Relaxed surfaces of ScYCdTe4 (Imma)

Miller indices refer to the conventional cell with roughly a = 8.7 Å, b = 8.7 Å, c = 12.3 Å. A slab's termination, or an adsorbate's site, needn't be the most stable one. Unless it was free, the lattice is the bulk crystal's, which may come from another functional.

A (001) slab (8 Cd, 8 Sc, 32 Te and 8 Y atoms), relaxed in r2SCAN+rVV10 with the first 26 atoms held:
56
Lattice="8.6889 0 0 0 17.441 0 0 0 27.6238" pbc="T T F"
Sc 0 0 12.298
Sc 4.344 0 12.298
Te 2.172 1.997 12.32
Te 6.517 1.997 12.276
Te 2.172 6.723 12.32
Te 6.517 6.723 12.276
Sc 0 8.721 12.298
Sc 4.344 8.721 12.298
Te 2.172 10.718 12.32
Te 6.517 10.718 12.276
Te 2.172 15.444 12.32
Te 6.517 15.444 12.276
Cd 6.517 4.36 13.812
Cd 6.517 13.081 13.812
Te 0.05 0 15.227
Te 4.294 0 15.227
Te 0.05 8.721 15.227
Te 4.294 8.721 15.227
Y 2.172 2.18 15.379
Y 2.172 6.54 15.379
Y 2.172 10.901 15.379
Y 2.172 15.261 15.379
Te 0.05 4.36 15.531
Te 4.294 4.36 15.531
Te 0.05 13.081 15.531
Te 4.294 13.081 15.531
Te 4.402 4.467 8.778
Te 8.631 4.467 8.778
Te 4.402 12.974 8.778
Te 8.631 12.974 8.778
Te 4.733 0 9.194
Te 8.3 0 9.194
Y 6.517 6.65 9.348
Y 6.517 10.791 9.348
Y 6.517 2.55 9.384
Te 0.001 8.721 9.381
Te 4.344 8.721 9.381
Y 6.517 14.891 9.384
Cd 2.172 0 9.856
Cd 2.172 4.59 10.464
Cd 2.172 12.851 10.464
Cd 6.517 8.721 17.056
Cd 6.517 0 17.208
Sc 4.514 4.499 18.291
Sc 8.519 4.499 18.291
Sc 4.514 12.942 18.291
Sc 8.519 12.942 18.291
Cd 2.172 0 18.408
Te 2.172 6.226 18.476
Te 2.172 11.215 18.476
Te 2.172 2.64 18.556
Te 2.172 14.801 18.556
Te 6.517 2.427 18.695
Te 6.517 15.014 18.695
Te 6.517 6.439 18.777
Te 6.517 11.002 18.777

A (011) slab (8 Cd, 8 Sc, 32 Te and 8 Y atoms), relaxed in r2SCAN+rVV10:
56
Lattice="8.7095 0 0 0.0221 15.098 0 0 0 29.5026" pbc="T T F"
Sc 0.393 15.016 8.509
Te 2.509 8.767 9.126
Te 6.745 1.088 9.209
Te 4.396 5.288 9.185
Te 6.315 8.7 9.251
Te 8.574 5.083 9.44
Te 0.219 12.572 9.608
Te 4.335 12.707 9.559
Te 2.411 1.226 9.662
Cd 0.062 9.558 9.845
Cd 4.906 2.958 10.42
Y 2.15 6.369 10.951
Sc 6.469 6.369 10.951
Y 4.377 10.097 11.112
Y 0.032 2.663 11.164
Y 6.545 13.765 11.266
Sc 2.397 13.759 11.365
Te 4.386 7.506 12.73
Te 0.129 0.017 12.77
Te 6.494 3.888 12.84
Te 8.601 7.419 12.852
Te 2.058 3.955 12.961
Te 2.316 11.409 13.062
Te 6.429 11.372 13.097
Te 4.403 14.943 13.103
Cd 4.259 2.538 13.994
Cd 0.015 9.987 14.016
Sc 8.697 5.136 14.674
Sc 4.359 12.498 14.829
Cd 4.332 7.647 15.486
Cd 0.088 15.096 15.508
Te 8.653 2.691 16.4
Te 2.031 6.225 16.441
Te 6.627 6.262 16.406
Te 2.289 13.679 16.541
Te 4.195 2.519 16.732
Te 4.455 10.215 16.65
Te 6.562 13.746 16.663
Te 8.67 10.128 16.773
Sc 1.95 3.875 18.137
Y 6.511 3.869 18.236
Y 4.315 14.971 18.338
Y 8.68 7.537 18.39
Y 2.196 11.265 18.551
Sc 6.587 11.265 18.552
Cd 8.15 14.676 19.083
Cd 4.284 8.076 19.658
Te 1.913 1.31 19.841
Te 0.011 4.927 19.944
Te 4.127 5.062 19.895
Te 4.483 12.551 20.063
Te 6.289 1.448 20.294
Te 6.741 8.934 20.251
Te 8.66 12.346 20.318
Te 1.838 8.867 20.376
Sc 3.954 2.618 20.993

A (001) slab (4 Cd, 4 Sc, 16 Te and 4 Y atoms), relaxed in r2SCAN+rVV10 with the first 14 atoms held:
28
Lattice="8.7205 0 0 0 8.6889 0 0 0 26.2091" pbc="T T F"
Sc 4.36 0 10.883
Te 2.363 2.172 10.862
Te 6.358 2.172 10.862
Sc 4.36 4.344 10.883
Te 2.363 6.517 10.905
Te 6.358 6.517 10.905
Cd 0 2.172 12.397
Te 4.36 4.394 13.812
Te 4.36 8.639 13.812
Y 2.18 6.517 13.964
Y 6.54 6.517 13.964
Te 0 4.394 14.117
Te 0 8.639 14.117
Cd 4.36 2.172 15.531
Te 0 0.137 7.496
Te 0 4.207 7.496
Y 2.193 2.172 7.927
Y 6.528 2.172 7.927
Te 4.36 0.027 8.023
Te 4.36 4.317 8.023
Cd 0 6.517 9.068
Cd 4.36 6.517 16.521
Sc 0 0.246 16.849
Sc 0 4.098 16.849
Te 1.752 6.517 17.239
Te 6.969 6.517 17.239
Te 2.052 2.172 17.287
Te 6.669 2.172 17.287

A (110) slab (8 Cd, 8 Sc, 32 Te and 8 Y atoms), relaxed in r2SCAN+rVV10 with the first 26 atoms held:
56
Lattice="8.7095 0 0 0.0191 17.419 0 0 0 27.6102" pbc="T T F"
Te 4.276 4.407 12.137
Te 4.286 13.117 12.137
Te 0.161 4.414 12.231
Te 0.171 13.123 12.231
Y 2.204 2.154 12.266
Sc 2.208 6.508 12.266
Te 4.255 8.603 12.302
Y 2.213 10.863 12.266
Sc 2.218 15.218 12.266
Te 4.265 17.312 12.302
Te 0.14 8.609 12.395
Te 0.15 17.319 12.395
Cd 6.546 4.308 13.805
Cd 6.555 13.018 13.805
Te 2.14 6.607 15.215
Te 2.15 15.317 15.215
Te 2.129 2.013 15.308
Sc 0.041 8.678 15.344
Y 4.396 8.678 15.344
Te 2.138 10.723 15.308
Sc 0.051 17.387 15.344
Y 4.406 17.387 15.344
Te 6.654 6.633 15.379
Te 6.663 15.343 15.379
Te 6.642 2.039 15.473
Te 6.652 10.748 15.473
Te 6.256 6.49 8.767
Te 6.34 10.943 8.916
Te 6.46 15.034 8.855
Te 6.416 2.376 9.018
Cd 4.001 8.686 9.079
Te 2.312 10.994 9.137
Te 2.152 2.442 9.162
Y 8.582 4.402 9.312
Te 2.234 6.452 9.291
Y 8.634 13.037 9.31
Te 2.206 15.018 9.318
Sc 4.313 4.282 9.372
Sc 4.369 13.146 9.374
Cd 6.586 17.348 10.548
Cd 6.73 8.651 10.588
Cd 2.14 13.253 17.137
Cd 2.133 4.183 17.151
Cd 2.233 9.346 18.03
Sc 6.585 2.005 18.249
Sc 6.578 11.17 18.224
Te 8.694 0.023 18.254
Y 6.581 6.115 18.282
Y 6.62 15.289 18.306
Te 4.518 0.019 18.424
Te 8.365 8.748 18.409
Te 4.802 8.764 18.542
Te 4.525 13.008 18.635
Te 4.517 4.109 18.667
Te 8.634 12.976 18.848
Te 8.611 4.098 18.867

A (211) slab (6 Cd, 6 Sc, 24 Te and 6 Y atoms), relaxed in r2SCAN+rVV10 with the first 17 atoms held:
42
Lattice="8.7095 0 0 -4.3246 14.4273 0 0 0 26.3653" pbc="T T F"
Te -0.099 1.32 11.284
Te 4.495 1.366 11.366
Te -2.237 8.384 11.458
Te 2.277 8.478 11.595
Cd -2.129 11.159 11.889
Y 0.021 6.55 12.362
Sc 4.375 6.55 12.362
Y 2.213 13.764 12.362
Cd 2.17 1.942 12.835
Te 6.474 4.623 13.129
Te 2.278 4.716 13.266
Te 4.255 11.735 13.358
Te 0.14 11.781 13.44
Sc 2.208 9.825 14.22
Te 4.276 7.87 15
Te 0.161 7.916 15.081
Te 6.463 0.507 15.173
Te 4.665 8.949 7.175
Te 2.065 1.451 7.261
Te 6.597 1.812 7.905
Sc 0.018 0.033 8.81
Cd 1.989 3.677 8.805
Y 6.145 7.125 8.806
Y -0.023 14.425 8.765
Cd 3.359 9.858 9.365
Te -2.262 12.495 9.394
Te 2.307 12.503 9.447
Te -0.201 5.302 9.463
Te 4.293 5.061 9.756
Sc 6.55 3.224 10.426
Te 2.181 0.397 15.113
Cd 6.783 3.308 15.719
Cd -2.183 9.311 15.822
Y 2.237 5.782 16.038
Y 4.304 12.916 16.062
Sc 0.034 13.101 16.265
Te 2.1 11.1 16.836
Te 4.546 4.273 17.171
Sc 2.769 2.115 17.266
Te 0.408 3.772 17.275
Te -2.107 11.467 17.423
Te 4.011 0.145 18.639
